Relaxed surfaces of TeCs2I6 (Fm-3m)

Miller indices refer to the conventional cell with roughly a = 11.9 Å. A slab's termination, or an adsorbate's site, needn't be the most stable one. Unless it was free, the lattice is the bulk crystal's, which may come from another functional.

A (111) slab (4 Cs, 12 I and 2 Te atoms), relaxed in r2SCAN:
18
Lattice="8.4172 0 0 -4.2086 7.2895 0 0 0 26.689" pbc="T T F"
I 0 2.424 8.186
I -2.11 6.078 8.186
I 2.11 6.078 8.186
Cs 4.209 2.43 8.539
Te 0 0 9.85
I 2.061 1.19 11.632
I 6.357 1.19 11.632
Cs 0 4.86 11.612
I 4.209 4.91 11.632
Cs 0 0 15.077
I -2.061 3.67 15.057
I 2.061 3.67 15.057
I 0 7.239 15.057
Te 0 4.86 16.839
Cs 4.209 2.43 18.15
I 0 2.436 18.503
I -2.099 6.071 18.503
I 2.099 6.071 18.503

A (331) slab (8 Cs, 24 I and 4 Te atoms), relaxed in r2SCAN:
36
Lattice="8.4172 0 0 4.2086 18.345 0 0 0 28.6436" pbc="T T F"
I 10.497 17.948 8.2
I 6.342 17.952 8.199
I 8.418 2.955 9.558
Cs 4.211 2.778 9.846
Te 8.42 0.048 10.136
I 4.214 15.52 10.884
I 2.107 6.238 11.031
I 6.316 6.244 11.033
Cs 8.419 15.829 11.015
I 2.05 0.539 12.289
I 6.371 0.538 12.289
I 4.205 9.642 12.276
Cs 8.418 9.442 12.619
Te 4.21 6.772 13.009
I 6.372 13.016 13.509
I 10.465 13.024 13.512
Cs 8.418 3.819 13.706
I 4.215 3.896 13.712
I 8.411 16.38 14.932
Cs 4.207 16.457 14.937
I 2.161 7.252 15.132
I 6.254 7.26 15.135
Te 8.416 13.504 15.635
Cs 4.207 10.834 16.024
I 2.046 1.393 16.355
I 6.367 1.392 16.354
I 8.421 10.634 16.368
Cs 4.207 4.447 17.629
I 6.309 14.032 17.61
I 10.519 14.038 17.613
I 8.412 4.756 17.759
Te 8.415 1.883 18.508
Cs 8.415 17.498 18.798
I 4.208 17.321 19.086
I 2.128 2.328 20.444
I 6.283 2.324 20.444

A (110) slab (6 Cs, 18 I and 3 Te atoms), relaxed in r2SCAN:
27
Lattice="8.4172 0 0 0 11.9038 0 0 0 28.9797" pbc="T T F"
I 2.128 0 8.218
I 6.289 0 8.218
Te 0 0 10.205
I 0 2.966 10.294
I 0 8.938 10.294
Cs 4.209 2.704 10.517
Cs 4.209 9.2 10.517
I 2.046 0 12.416
I 6.371 0 12.416
I 2.14 5.952 12.372
I 6.277 5.952 12.372
Cs 0 2.948 14.49
I 4.209 2.993 14.49
Te 4.209 5.952 14.49
I 4.209 8.911 14.49
Cs 0 8.956 14.49
I 2.046 0 16.563
I 6.371 0 16.563
I 2.14 5.952 16.608
I 6.277 5.952 16.608
Cs 4.209 2.704 18.463
Cs 4.209 9.2 18.463
I 0 2.966 18.686
I 0 8.938 18.686
Te 0 0 18.775
I 2.128 0 20.762
I 6.289 0 20.762

A (210) slab (8 Cs, 24 I and 4 Te atoms), relaxed in r2SCAN:
36
Lattice="11.9038 0 0 -5.9519 13.3088 0 0 0 29.6557" pbc="T T F"
I 0.227 1.242 8.174
I 5.997 10.548 9.635
Cs 3.05 3.534 9.918
I 5.819 6.636 10.82
Te -5.914 13.267 10.763
I 3.068 13.257 10.803
I -2.9 13.156 10.958
I 0.051 2.619 12.122
I 5.953 2.635 12.314
Cs -3.244 9.435 12.441
Cs 3.252 9.518 12.415
I 2.939 5.326 13.443
I 8.862 5.385 13.438
Te 5.929 5.32 13.48
I 0.048 11.895 13.489
I 5.958 12.065 13.56
I 0.043 8.004 14.749
Cs 9.028 1.367 14.752
Cs 2.876 1.295 14.904
I 5.909 7.967 14.907
I -0.006 3.906 16.096
I 5.904 4.076 16.167
I -2.91 10.586 16.218
I 3.013 10.644 16.212
Te 0.023 10.65 16.176
Cs -2.708 6.535 17.215
Cs 2.7 6.452 17.241
I 5.951 0.027 17.341
I 11.853 0.043 17.534
I 8.852 2.815 18.698
I 0.133 9.335 18.835
Te -0.038 2.703 18.892
I 2.884 2.714 18.853
Cs 2.902 12.437 19.738
I -0.045 5.423 20.021
I -0.227 1.42 21.482
